Relaxed point defects in KBa3Ga5Se10Cl2 (P1)

Each is one defect in a periodic cell, named by the atoms that it adds and removes. Nearby atoms may have rearranged, and its site needn't be the most stable one. Unless it was free, the lattice is the bulk crystal's, which may come from another functional.

Se in place of one K atom (Ba9Cl6Ga15K2Se31, charge +1), loosely relaxed in r2SCAN+rVV10:
63
Lattice="-4.382 -4.3393 7.8248 -8.6076 8.6364 0.0441 -12.8261 -4.2809 -7.7283" pbc="T T T"
Se -20.931 3.733 -7.414
Se -19.394 4.755 -5.867
Se -17.555 -0.566 -5.545
Cl -14.014 -2.152 -5.422
Se -15.649 3.112 -5.447
Ga -16.677 1.303 -4.294
Ga -20.105 2.996 -4.279
Ba -16.042 -3.359 -3.449
Ba -20.358 -1.132 -3.44
Ba -12.022 -0.941 -3.364
Ba -15.821 5.557 -3.203
Se -18.53 1.954 -2.918
Se -13.022 -4.658 -2.836
Se -15.176 0.185 -2.814
Se -9.873 1.801 -2.788
Se -13.009 3.817 -2.81
Cl -9.787 -2.317 -1.755
Ga -22.627 2.036 -1.679
Ga -14.142 2.009 -1.659
Cl -18.246 -2.297 -1.609
Se -7.298 3.206 -0.788
Se -22.124 -2.321 -0.658
Se -15.908 -5.661 -0.584
Se -5.171 -2.344 -0.632
Se -3.592 1.046 -0.63
Se -15.987 3.142 -0.62
Se -13.945 -2.385 -0.541
Se -12.316 0.993 -0.46
Se -20.751 1.107 -0.499
Ba -10.95 4.101 -0.03
Ba -19.322 -4.665 0.075
K -8.675 0.021 0.063
Ba -10.873 -4.457 0.192
K -17.27 0.014 0.225
Ga -6.135 4.756 0.555
Ga -4.565 -0.556 0.843
Ga -14.887 4.692 0.814
Ga -14.94 -4.038 0.877
Ga -21.739 -0.55 0.878
Ga -13.29 -0.654 0.975
Se -8.148 5.936 1.505
Se -8.137 -2.983 1.916
Se -16.818 -3.065 2.019
Se -2.716 -1.47 2.048
Cl -9.635 2.205 2.146
Se -11.421 -1.551 2.195
Se -6.173 0.487 2.289
Cl -18.298 2.148 2.343
Se -13.298 3.618 2.298
Se -13.365 -5.115 2.38
Se -14.823 0.411 2.477
Ga -7.083 -1.42 3.404
Ga -15.79 -1.495 3.53
Ga -12.383 5.532 3.456
Ga -12.491 -3.197 3.584
Ba -11.727 1.095 4.254
Ba -16.175 3.368 4.334
Se -10.551 4.54 4.659
Se -10.779 -4.161 4.938
Se -5.513 -2.422 4.898
Se -8.718 -0.451 4.853
Ga -9.803 -2.273 6.038
Cl -14.038 2.017 6.111

Se in place of one K atom (Ba9Cl6Ga15K2Se31, charge +3), loosely relaxed in r2SCAN+rVV10:
63
Lattice="-4.382 -4.3393 7.8248 -8.6076 8.6364 0.0441 -12.8261 -4.2809 -7.7283" pbc="T T T"
Cl -13.724 -2.277 -5.463
Se -17.534 -0.493 -5.536
Se -18.683 4.505 -5.439
Ga -16.482 1.402 -4.552
Ga -20.344 2.94 -4.468
Ba -15.999 -3.165 -3.544
Se -18.007 3.056 -3.499
Ba -11.906 -0.904 -3.309
Ba -15.798 5.632 -3.261
Se -12.84 -4.492 -2.852
Se -15.233 0.315 -2.881
Se -13.01 3.852 -2.88
Se -9.779 1.952 -2.845
Ga -13.81 -6.359 -1.735
Cl -18.3 -2.37 -1.664
Cl -9.693 -2.233 -1.687
Ga -14.136 2.096 -1.682
Se -20.571 1.029 -0.802
Se -15.794 -5.583 -0.665
Se -14.074 -2.318 -0.636
Se -7.435 3.082 -0.575
Se -16.009 3.157 -0.593
Se -5.248 -2.36 -0.547
Se -24.349 0.044 -0.528
Se -12.324 1.046 -0.514
Se -3.662 1.027 -0.426
Ba -19.162 -4.768 0.137
K -17.158 -0.024 0.075
Ba -11.025 4.153 0.064
Ba -10.698 -4.423 0.239
K -8.769 0.034 0.214
Ga -21.48 -0.668 0.629
Ga -14.853 -3.979 0.9
Ga -13.31 -0.63 0.885
Ga -14.985 4.718 0.924
Ga -6.458 4.658 0.85
Ga -4.642 -0.625 0.964
Se -19.657 -1.608 1.728
Se -11.416 -1.585 2.022
Se -16.743 -3.129 2.052
Se -8.214 -2.972 2.072
Se -2.783 -1.538 2.22
Se -8.335 5.368 2.174
Se -13.269 -5.099 2.306
Se -14.877 0.442 2.34
Cl -18.258 2.103 2.31
Cl -10.017 2.111 2.332
Se -6.23 0.445 2.421
Se -13.392 3.606 2.39
Ga -12.449 -3.166 3.514
Ga -15.762 -1.45 3.471
Ga -12.679 5.572 3.54
Ga -7.218 -1.393 3.594
Ba -7.729 2.799 4.237
Ba -12.083 0.694 4.278
Ba -16.205 3.3 4.451
Se -10.777 -4.086 4.948
Se -10.773 4.653 4.954
Se -5.698 -2.489 5.085
Se -8.832 -0.403 5.106
Cl -14.083 1.953 6.189
Ga -9.877 -2.297 6.258
Se -10.198 2.152 7.099

Se in place of one K atom (Ba9Cl6Ga15K2Se31, charge -1), loosely relaxed in r2SCAN+rVV10:
63
Lattice="-4.382 -4.3393 7.8248 -8.6076 8.6364 0.0441 -12.8261 -4.2809 -7.7283" pbc="T T T"
Se -19.607 4.668 -5.982
Se -17.392 -0.622 -5.462
Se -15.694 3.114 -5.47
Cl -13.943 -2.085 -5.356
Ga -20.168 2.857 -4.42
Ga -16.666 1.32 -4.232
Ba -15.983 -3.307 -3.454
Ba -20.394 -1.107 -3.422
Ba -11.934 -0.855 -3.424
Ba -15.824 5.549 -3.272
Se -13.015 -4.742 -2.868
Se -18.494 2.061 -2.888
Se -15.086 0.251 -2.782
Se -9.83 1.876 -2.844
Se -12.956 3.892 -2.82
Cl -9.747 -2.271 -1.782
Ga -22.71 2.02 -1.685
Ga -14.079 2.092 -1.654
Cl -18.236 -2.308 -1.617
Se -15.913 -5.44 -0.665
Se -7.267 3.108 -0.691
Se -13.733 -2.279 -0.553
Se -5.208 -2.296 -0.634
Se -3.57 1.023 -0.627
Se -15.959 3.198 -0.64
Se -22.18 -2.446 -0.538
Se -20.866 1.035 -0.496
Se -12.23 1.112 -0.464
Ba -10.905 -4.52 0.005
Ba -19.275 -4.708 0.075
Se -25.438 -0.319 0.141
K -8.645 0.026 0.084
K -17.316 0.061 0.137
Ba -10.809 4.171 0.159
Ga -14.871 -3.899 0.794
Ga -14.888 4.74 0.819
Ga -6.186 4.659 0.77
Ga -21.908 -0.587 0.926
Ga -4.542 -0.554 0.866
Ga -13.193 -0.525 0.995
Se -8.166 -2.95 1.894
Se -16.766 -2.972 1.958
Se -8.124 5.318 1.981
Se -2.692 -1.477 2.059
Cl -9.727 2.016 2.248
Se -13.324 -5.033 2.298
Se -11.368 -1.385 2.285
Se -6.148 0.482 2.322
Cl -18.328 2.178 2.255
Se -13.319 3.643 2.284
Se -14.862 0.488 2.371
Ga -7.087 -1.426 3.419
Ga -12.451 -3.122 3.515
Ga -15.754 -1.407 3.489
Ga -12.394 5.538 3.469
Ba -16.21 3.375 4.274
Ba -11.66 1.198 4.586
Se -10.611 4.5 4.67
Se -10.779 -4.144 4.891
Se -5.548 -2.477 4.904
Se -8.682 -0.468 4.915
Cl -14.262 1.876 5.966
Ga -9.791 -2.292 6.068

Se in place of one K atom (Ba9Cl6Ga15K2Se31, charge -3), relaxed in r2SCAN+rVV10:
63
Lattice="-4.382 -4.3393 7.8248 -8.6076 8.6364 0.0441 -12.8261 -4.2809 -7.7283" pbc="T T T"
Se -17.468 -0.646 -5.509
Se -15.561 2.948 -5.506
Cl -13.971 -2.18 -5.385
Se -18.996 4.867 -5.279
Ga -19.948 2.949 -4.261
Ga -16.635 1.232 -4.24
Ba -20.411 -1.119 -3.507
Ba -11.869 -0.968 -3.488
Ba -15.943 -3.328 -3.351
Ba -15.921 5.546 -3.4
Se -9.933 1.773 -2.947
Se -13.064 3.809 -2.941
Se -12.907 -4.77 -2.764
Se -15.065 0.163 -2.782
Se -18.411 1.859 -2.768
Cl -18.288 -2.348 -1.651
Cl -9.686 -2.19 -1.671
Ga -14.071 2.05 -1.674
Ga -22.62 2.022 -1.586
Ga -5.369 2.119 -1.348
Se -7.498 3.382 -0.758
Se -9.785 7.864 -0.672
Se -15.875 -5.566 -0.571
Se -13.653 -2.385 -0.593
Se -5.124 -2.329 -0.602
Se -3.214 0.837 -0.592
Se -15.924 3.216 -0.624
Se -22.308 -2.292 -0.452
Se -12.224 1.113 -0.475
Se -20.786 1.053 -0.383
K -17.572 0.086 0.02
K -8.678 0.244 -0.019
Ba -19.375 -4.707 0.08
Ba -10.785 -4.457 0.105
Ba -10.704 4.676 0.101
Ga -14.823 -3.947 0.806
Ga -6.295 4.73 0.776
Ga -13.235 -0.558 0.912
Ga -4.418 -0.588 0.892
Ga -14.843 4.738 0.866
Ga -21.825 -0.536 1.084
Se -16.774 -3.101 1.906
Se -8.128 -2.956 1.949
Se -15.12 0.38 1.956
Se -6.142 0.548 2.136
Cl -9.711 2.238 2.144
Se -8.096 5.591 2.066
Se -13.192 -4.975 2.27
Se -2.69 -1.5 2.285
Se -11.396 -1.307 2.278
Cl -18.264 2.198 2.32
Se -13.26 3.641 2.327
Ga -15.794 -1.412 3.373
Ga -7.121 -1.268 3.363
Ga -12.392 -3.073 3.573
Ga -12.452 5.517 3.615
Ba -11.501 1.279 4.53
Ba -16.003 3.402 4.493
Se -5.585 -2.225 4.903
Se -8.62 -0.307 4.929
Se -10.688 4.501 4.888
Se -10.777 -4.052 5.009
Cl -14.339 0.9 5.079

Se in place of one K atom (Ba9Cl6Ga15K2Se31, charge +2, atomic moments summing to 0.7 μB), loosely relaxed in r2SCAN+rVV10:
63
Lattice="-4.382 -4.3393 7.8248 -8.6076 8.6364 0.0441 -12.8261 -4.2809 -7.7283" pbc="T T T"
Se -19.155 4.757 -5.861
Cl -13.79 -2.24 -5.513
Se -17.518 -0.475 -5.539
Ga -20.06 2.952 -4.439
Ga -16.616 1.397 -4.343
Ba -16.013 -3.161 -3.57
Ba -11.898 -0.943 -3.346
Ba -15.872 5.381 -3.319
Se -12.885 -4.55 -2.952
Se -18.162 2.673 -3.047
Se -15.129 0.261 -2.877
Se -9.773 1.917 -2.856
Se -12.97 3.826 -2.836
Ga -22.399 2.204 -1.805
Cl -18.318 -2.341 -1.661
Cl -9.67 -2.255 -1.717
Ga -14.084 2.041 -1.64
Se -15.758 -5.664 -0.656
Se -20.595 1.011 -0.747
Se -14.037 -2.397 -0.616
Se -5.26 -2.355 -0.582
Se -7.414 3.148 -0.609
Se -12.263 0.982 -0.497
Se -3.659 1.064 -0.47
Se -15.919 3.11 -0.51
Se -24.44 0.111 -0.369
Ba -19.236 -4.687 0.149
Ba -10.71 -4.496 0.139
K -17.222 -0.004 0.074
K -8.708 0.031 0.129
Ba -10.965 4.165 0.08
Ga -21.575 -0.532 0.8
Ga -14.848 -4.031 0.93
Ga -13.304 -0.673 0.889
Ga -4.647 -0.6 0.911
Ga -14.924 4.72 0.937
Ga -6.457 4.712 0.862
Se -16.758 -3.132 2.035
Se -8.191 -2.978 2.048
Se -11.402 -1.617 2.031
Se -19.802 -1.467 1.986
Se -2.776 -1.481 2.14
Se -8.296 5.461 2.165
Se -13.251 -5.135 2.329
Se -14.872 0.419 2.333
Cl -18.29 2.099 2.339
Cl -9.943 2.067 2.277
Se -6.228 0.481 2.378
Se -13.341 3.634 2.409
Ga -12.424 -3.198 3.52
Ga -15.756 -1.471 3.477
Ga -7.193 -1.374 3.547
Ga -12.594 5.617 3.524
Ba -12.031 0.748 4.248
Ba -7.718 2.917 4.215
Ba -16.223 3.319 4.441
Se -10.74 4.627 4.824
Se -10.786 -4.117 4.98
Se -5.647 -2.418 5.05
Se -8.809 -0.389 5.066
Ga -9.886 -2.275 6.216
Cl -14.045 2.011 6.176
Se -10.193 2.238 7.155

Se in place of one K atom (Ba9Cl6Ga15K2Se31, charge -2, atomic moments summing to 0.6 μB), loosely relaxed in r2SCAN+rVV10:
63
Lattice="-4.382 -4.3393 7.8248 -8.6076 8.6364 0.0441 -12.8261 -4.2809 -7.7283" pbc="T T T"
Se -15.546 2.897 -5.628
Cl -13.949 -2.197 -5.477
Se -17.451 -0.64 -5.459
Se -19.019 4.862 -5.433
Ga -19.915 2.978 -4.308
Ga -16.593 1.25 -4.237
Ba -11.849 -1.015 -3.536
Ba -15.984 5.397 -3.469
Ba -15.913 -3.25 -3.351
Ba -20.378 -1.032 -3.445
Se -13.151 3.777 -2.973
Se -9.949 1.737 -2.931
Se -12.853 -4.687 -2.816
Se -15.033 0.153 -2.79
Se -18.331 2.002 -2.787
Cl -9.662 -2.219 -1.705
Cl -18.259 -2.291 -1.637
Ga -14.052 2.028 -1.648
Ga -22.564 2.105 -1.641
Se -7.368 3.23 -0.687
Se -15.832 -5.514 -0.626
Se -13.626 -2.331 -0.584
Se -5.155 -2.308 -0.591
Se -15.901 3.188 -0.581
Se -22.291 -2.322 -0.524
Se -20.747 1.067 -0.453
Se -3.668 1.137 -0.547
Se -12.204 1.155 -0.418
K -17.5 0.141 0.043
Ba -10.746 -4.462 0.105
K -8.772 0.16 0.063
Ba -19.345 -4.578 0.16
Ba -10.705 4.54 0.297
Ga -14.795 -3.91 0.782
Ga -6.219 4.718 0.782
Ga -4.587 -0.526 0.901
Ga -14.836 4.72 0.888
Ga -21.809 -0.541 0.982
Ga -13.219 -0.526 0.954
Se -16.738 -3.097 1.906
Se -8.127 -3.02 2.001
Se -15.083 0.403 2.053
Se -8.034 5.552 2.071
Se -13.184 -4.984 2.238
Se -2.753 -1.376 2.194
Se -11.407 -1.271 2.344
Se -6.261 0.517 2.275
Cl -9.691 2.18 2.276
Cl -18.272 2.193 2.366
Se -13.267 3.684 2.405
Ga -15.812 -1.417 3.416
Ga -7.15 -1.359 3.436
Ga -12.454 -3.065 3.521
Ga -12.431 5.612 3.602
Ba -11.649 1.381 4.644
Ba -16.025 3.456 4.633
Se -10.601 4.611 4.779
Se -10.808 -4.093 4.935
Se -8.74 -0.416 4.948
Se -5.566 -2.253 4.979
Cl -14.546 0.81 5.227
Ga -9.888 -2.226 6.102
Se -13.628 2.989 6.851

Se in place of one Ba atom (Ba8Cl6Ga15K3Se31, charge +2), loosely relaxed in r2SCAN+rVV10:
63
Lattice="-4.382 -4.3393 7.8248 -8.6076 8.6364 0.0441 -12.8261 -4.2809 -7.7283" pbc="T T T"
K -21.334 4.326 -7.532
Se -17.623 -0.904 -5.648
Cl -13.894 -2.155 -5.548
Se -18.876 4.74 -5.244
Ga -16.353 1.266 -4.319
Ga -19.908 2.798 -4.34
Ba -11.695 -0.985 -3.521
Ba -15.782 5.594 -3.422
Ba -15.736 -3.121 -3.222
Se -18.409 1.245 -3.211
Se -14.866 0.162 -2.901
Se -9.793 1.965 -2.931
Se -12.922 3.929 -2.895
Se -12.784 -4.842 -2.811
Cl -18.279 -2.231 -1.757
Cl -9.606 -2.307 -1.651
Ga -22.624 2.007 -1.685
Ga -13.96 2.102 -1.734
Se -15.897 3.207 -0.772
Se -7.558 3.296 -0.76
Se -15.906 -5.528 -0.684
Se -13.696 -2.387 -0.618
Se -12.159 1.005 -0.597
Se -22.41 -2.298 -0.456
Se -5.404 -2.113 -0.505
Se -20.769 1.02 -0.523
Ba -10.768 4.155 -0.215
K -17.195 0.112 0.039
K -8.698 0.139 -0.035
Ba -10.857 -4.518 0.106
Ba -19.26 -4.275 0.226
Se -4.149 1.688 0.276
Ga -6.443 4.761 0.71
Ga -14.827 -3.945 0.798
Ga -14.814 4.66 0.804
Ga -13.138 -0.603 0.89
Ga -21.737 -0.539 1.004
Ga -4.782 -0.595 1.196
Se -16.694 -3.001 1.939
Se -13.055 3.593 2.008
Se -8.277 5.579 1.956
Se -11.233 -1.488 2.11
Se -19.805 -1.418 2.17
Se -14.755 0.51 2.239
Cl -18.297 2.104 2.168
Cl -9.848 2.085 2.155
Se -13.258 -5.011 2.315
Se -2.843 -1.334 2.35
Se -8.091 -3.483 2.352
Se -6.492 0.314 2.551
Ga -15.711 -1.333 3.39
Ga -12.367 5.354 3.421
Ga -12.375 -3.073 3.502
Ga -7.355 -1.549 3.634
Ba -11.992 1.054 4.205
Se -15.8 3.869 4.241
Ba -7.864 3.03 4.269
Se -5.777 -3.002 4.912
Se -10.754 -4.075 4.956
Se -10.83 4.415 4.952
Se -8.776 -0.46 5.136
Cl -14.145 2.242 6.074
Ga -10.074 -2.188 6.172

Se in place of one Ba atom (Ba8Cl6Ga15K3Se31, charge +4), loosely relaxed in r2SCAN+rVV10:
63
Lattice="-4.382 -4.3393 7.8248 -8.6076 8.6364 0.0441 -12.8261 -4.2809 -7.7283" pbc="T T T"
Se -17.651 -0.342 -6.093
Cl -14.045 -2.267 -5.575
Se -19.006 4.933 -5.594
Ga -16.648 1.263 -4.541
Ga -19.889 3.044 -4.426
Ba -20.294 -0.964 -3.814
Ba -11.97 -1.286 -3.529
Ba -16.113 5.159 -3.534
Ba -15.989 -3.316 -3.386
Se -15.069 0.179 -3.053
Se -18.288 2.023 -2.999
Se -12.861 -4.652 -2.922
Se -9.735 2.288 -2.807
Se -13.078 3.849 -2.843
Se -6.447 0.191 -2.61
Cl -18.331 -2.206 -1.763
Ga -13.855 -6.439 -1.656
Cl -9.64 -2.207 -1.729
Ga -14.135 1.961 -1.73
Se -22.644 -1.676 -1.124
Se -7.368 3.387 -0.934
Se -15.763 -5.451 -0.607
Se -12.168 1.072 -0.594
Se -5.293 -2.405 -0.474
Se -20.604 1.222 -0.52
Se -15.929 3.019 -0.506
Se -13.493 -2.328 -0.414
Se -3.618 0.964 -0.362
Ba -19.213 -4.573 0.013
K -0.177 0.021 -0.022
Ba -10.598 -4.549 0.053
K -17.317 0.031 0.071
K -8.494 -0.042 0.193
Ba -11.037 4.166 0.296
Ga -6.476 5.199 0.401
Ga -21.739 -0.362 0.802
Ga -14.726 -3.902 0.881
Ga -4.615 -0.709 1.04
Ga -13.084 -0.476 0.972
Ga -14.974 4.637 0.985
Se -19.921 -1.51 1.838
Se -8.243 5.872 1.776
Se -16.683 -3.13 2.03
Se -8.239 -2.99 2.123
Cl -9.609 2.151 2.087
Se -13.18 -4.985 2.399
Se -2.779 -1.705 2.386
Cl -18.318 2.081 2.398
Se -6.111 0.425 2.507
Se -14.739 0.474 2.502
Se -13.444 3.479 2.489
Se -11.376 -1.098 2.756
Ga -15.96 -1.395 3.418
Ga -12.274 -3.241 3.639
Ga -7.151 -1.419 3.622
Ga -12.675 5.362 3.664
Se -12.789 -0.086 4.521
Ba -16.329 3.237 4.507
Se -10.565 4.424 5.011
Se -8.707 -0.388 5.096
Se -5.658 -2.547 5.155
Cl -14.141 1.816 6.139
Ga -9.698 -2.26 6.175

Se in place of one Ba atom (Ba8Cl6Ga15K3Se31, charge -2), loosely relaxed in r2SCAN+rVV10:
63
Lattice="-4.382 -4.3393 7.8248 -8.6076 8.6364 0.0441 -12.8261 -4.2809 -7.7283" pbc="T T T"
Se -17.432 -0.763 -5.583
Se -19.013 4.77 -5.607
Cl -13.833 -2.159 -5.506
Ga -16.575 1.155 -4.421
Ga -19.851 2.878 -4.443
Ba -15.926 -3.097 -3.382
Ba -20.453 -0.943 -3.41
Ba -16.356 5.011 -3.384
Ba -11.636 -0.86 -3.34
Se -12.986 -4.847 -3.039
Se -14.929 0.248 -2.96
Se -18.29 1.869 -2.956
Se -9.715 2.065 -2.863
Se -12.994 3.884 -2.813
Se -11.235 -3.701 -1.901
Cl -9.173 -1.688 -1.686
Cl -18.302 -2.204 -1.639
Ga -22.591 2.035 -1.56
Ga -14.046 2.062 -1.64
Se -22.464 -2.389 -0.658
Se -15.839 -5.41 -0.646
Se -14.301 -2.047 -0.56
Se -7.29 3.04 -0.639
Se -5.154 -2.336 -0.537
Se -3.582 1.003 -0.52
Se -20.712 1.065 -0.497
Se -12.196 1.074 -0.469
Se -15.906 3.073 -0.537
K -0.098 0.06 -0.012
Ba -19.336 -4.549 0.082
Ba -10.903 4.153 0.089
K -17.366 0.141 0.259
K -8.647 0.121 0.49
Ga -6.219 4.632 0.733
Ga -21.782 -0.621 0.797
Ga -14.825 -3.847 0.881
Ga -13.266 -0.541 0.944
Ga -14.882 4.694 0.879
Ga -4.561 -0.59 0.974
Se -8.117 5.542 1.87
Se -8.163 -3.051 1.982
Se -19.923 -1.565 1.998
Se -16.773 -3.032 2.059
Se -11.38 -1.418 2.107
Se -2.684 -1.449 2.239
Se -13.273 -4.981 2.268
Se -14.846 0.541 2.425
Cl -9.802 2.21 2.376
Se -13.264 3.645 2.369
Se -6.107 0.409 2.519
Cl -18.567 1.903 2.566
Ga -12.38 -3.126 3.452
Ga -7.111 -1.55 3.496
Ga -15.766 -1.394 3.494
Ga -12.397 5.517 3.608
Ba -16.392 3.145 4.263
Ba -11.861 0.897 4.378
Se -10.74 -4.124 4.877
Se -8.708 -0.499 4.938
Se -5.562 -2.512 5.034
Se -10.768 4.472 4.999
Ga -9.796 -2.34 6.076
Cl -14.139 2.03 6.123

Se in place of one Ba atom (Ba8Cl6Ga15K3Se31, charge -4), relaxed in r2SCAN+rVV10:
63
Lattice="-4.382 -4.3393 7.8248 -8.6076 8.6364 0.0441 -12.8261 -4.2809 -7.7283" pbc="T T T"
Cl -13.946 -2.227 -5.572
Se -15.486 3.009 -5.472
Se -18.994 4.841 -5.484
Se -17.425 -0.62 -5.405
Ga -19.958 3.011 -4.311
Ga -16.624 1.307 -4.234
Ba -11.864 -1.107 -3.514
Ba -15.862 5.593 -3.41
Ba -15.94 -3.191 -3.333
Se -9.803 1.85 -2.965
Se -12.761 -4.484 -2.823
Se -14.999 0.254 -2.83
Se -18.415 1.955 -2.814
Se -12.886 3.939 -2.839
Ga -22.689 1.946 -2.109
Cl -18.366 -2.227 -1.674
Cl -9.652 -2.194 -1.685
Ga -14.024 2.126 -1.685
Cl -11.058 6.602 -0.885
Se -15.944 -5.505 -0.735
Se -15.901 3.285 -0.724
Se -13.894 -2.32 -0.594
Se -5.832 -1.842 -0.578
Se -12.199 0.994 -0.61
Se -20.79 1.062 -0.528
Se -22.234 -2.372 -0.419
Se -3.615 1.161 -0.415
Se -7.179 2.891 -0.422
Ba -10.314 3.867 -0.302
Ba -10.881 -4.474 0.04
K -17.49 0.17 -0.03
Ba -19.41 -4.53 0.102
K -8.56 -0.136 0.395
Ga -14.915 -4.008 0.761
Ga -6.223 4.676 0.821
Ga -14.864 4.891 0.758
Ga -13.191 -0.57 0.909
Ga -21.69 -0.523 0.98
Ga -4.561 -0.533 0.983
Se -13.09 3.72 1.793
Se -16.799 -3.131 2.004
Se -11.308 -1.422 2.047
Se -8.123 5.608 1.975
Se -8.126 -3.171 2.119
Se -15.027 0.374 2.071
Cl -9.695 2.118 2.104
Cl -18.256 2.162 2.239
Se -13.261 -4.985 2.267
Se -2.776 -1.425 2.37
Se -6.096 0.419 2.621
Ga -12.358 -3.025 3.419
Ga -15.781 -1.449 3.4
Ga -12.385 5.302 3.466
Ga -7.082 -1.553 3.583
Ba -15.522 2.943 4.063
Ba -7.906 3.151 4.299
Se -10.67 -4.036 4.734
Se -5.561 -2.778 4.943
Se -8.686 -0.454 4.949
Se -12.534 1.901 5.001
Se -11.079 3.987 4.992
Ga -9.772 -2.266 6.083
K -13.019 4.017 7.705

Se in place of one Ba atom (Ba8Cl6Ga15K3Se31, charge +3, atomic moments summing to 0.7 μB), loosely relaxed in r2SCAN+rVV10:
63
Lattice="-4.382 -4.3393 7.8248 -8.6076 8.6364 0.0441 -12.8261 -4.2809 -7.7283" pbc="T T T"
Se -17.603 -0.508 -5.835
Cl -14.03 -2.267 -5.63
Se -18.989 4.906 -5.515
Ga -16.644 1.231 -4.438
Ga -19.913 3.015 -4.379
Ba -20.423 -1.027 -3.677
Ba -11.982 -1.313 -3.559
Ba -16.051 -3.323 -3.48
Ba -16.096 5.159 -3.491
Se -15.045 0.154 -2.969
Se -12.884 -4.638 -2.899
Se -18.303 2.025 -2.924
Se -9.707 2.276 -2.801
Se -13.047 3.852 -2.809
Se -6.427 0.193 -2.682
Ga -13.941 -6.463 -1.718
Cl -18.321 -2.224 -1.744
Cl -9.675 -2.238 -1.73
Ga -14.103 1.96 -1.694
Se -22.632 -1.935 -0.825
Se -7.342 3.3 -0.849
Se -15.798 -5.408 -0.616
Se -5.375 -2.354 -0.564
Se -12.134 1.099 -0.555
Se -3.61 1.007 -0.48
Se -20.705 1.143 -0.544
Se -15.912 3.012 -0.492
Se -13.456 -2.301 -0.38
Ba -10.635 -4.631 -0.003
Ba -19.291 -4.548 0.03
K -17.348 0.024 0.093
K -8.519 -0.042 0.12
Ba -11.024 4.21 0.307
Ga -6.357 5.054 0.571
Ga -14.734 -3.885 0.862
Ga -4.655 -0.638 0.921
Ga -21.759 -0.454 0.861
Ga -13.076 -0.436 1
Ga -14.973 4.684 0.95
Se -8.202 5.762 1.867
Se -16.672 -3.1 2.04
Se -19.91 -1.524 1.962
Cl -9.615 2.136 2.04
Se -8.273 -2.981 2.069
Se -2.79 -1.561 2.159
Se -13.195 -4.994 2.376
Se -6.173 0.466 2.4
Cl -18.325 2.071 2.398
Se -14.717 0.509 2.539
Se -13.438 3.601 2.463
Se -11.373 -1.093 2.763
Ga -15.934 -1.374 3.437
Ga -7.158 -1.396 3.539
Ga -12.277 -3.244 3.594
Ga -12.536 5.494 3.606
Ba -16.286 3.286 4.457
Se -12.73 -0.106 4.592
Se -10.624 4.58 4.821
Se -8.723 -0.361 5.014
Se -5.591 -2.403 5.058
Ga -9.706 -2.236 6.099
Cl -14.15 1.833 6.137
K -13.034 4.283 7.792

Se in place of one Ba atom (Ba8Cl6Ga15K3Se31, charge +1, atomic moments summing to 0.7 μB), loosely relaxed in r2SCAN+rVV10:
63
Lattice="-4.382 -4.3393 7.8248 -8.6076 8.6364 0.0441 -12.8261 -4.2809 -7.7283" pbc="T T T"
K -12.836 -4.316 -7.586
Se -15.567 2.904 -5.579
Cl -13.908 -2.142 -5.535
Se -17.534 -0.701 -5.468
Se -19.014 4.779 -5.295
Ga -19.974 2.851 -4.28
Ga -16.622 1.24 -4.244
Ba -11.778 -0.96 -3.504
Ba -15.858 5.529 -3.465
Ba -15.89 -3.114 -3.363
Ba -20.521 -1.077 -3.438
Se -12.975 -4.812 -2.851
Se -14.984 0.212 -2.872
Se -9.767 1.964 -2.906
Se -18.458 1.711 -2.813
Se -12.922 3.922 -2.849
Cl -9.653 -2.291 -1.672
Cl -18.296 -2.235 -1.659
Ga -22.709 2.022 -1.654
Ga -14 2.085 -1.723
Se -16.02 -5.503 -0.712
Se -7.349 3.145 -0.688
Se -15.917 3.157 -0.687
Se -13.815 -2.358 -0.636
Se -12.169 1.001 -0.59
Se -22.443 -2.307 -0.491
Se -5.55 -2.17 -0.531
Se -20.88 1.05 -0.452
Se -3.739 1.231 -0.27
Ba -10.645 4.063 -0.171
Ba -10.934 -4.547 0.009
K -8.613 0.084 0
K -17.235 0.093 0.134
Ba -19.417 -4.29 0.309
Ga -14.928 -3.926 0.778
Ga -14.783 4.601 0.818
Ga -6.291 4.687 0.785
Ga -13.177 -0.607 0.878
Ga -21.834 -0.562 1.026
Ga -4.641 -0.615 0.99
Se -16.761 -2.972 1.974
Se -13.028 3.543 2.03
Se -8.181 5.556 1.951
Se -11.263 -1.515 2.066
Se -2.766 -1.413 2.222
Cl -9.734 2.055 2.218
Cl -18.375 2.166 2.154
Se -13.339 -5.004 2.267
Se -14.738 0.503 2.299
Se -8.01 -3.386 2.366
Se -6.222 0.411 2.491
Ga -15.721 -1.342 3.433
Ga -12.283 5.335 3.373
Ga -12.408 -3.101 3.455
Ga -7.181 -1.407 3.583
Se -7.175 -4.603 4.257
Ba -11.887 0.99 4.266
Se -10.758 -4.122 4.844
Se -5.638 -2.905 4.881
Se -10.792 4.395 4.938
Se -8.717 -0.463 5.073
Ga -9.882 -2.324 6.105
Cl -14.103 2.153 6.062
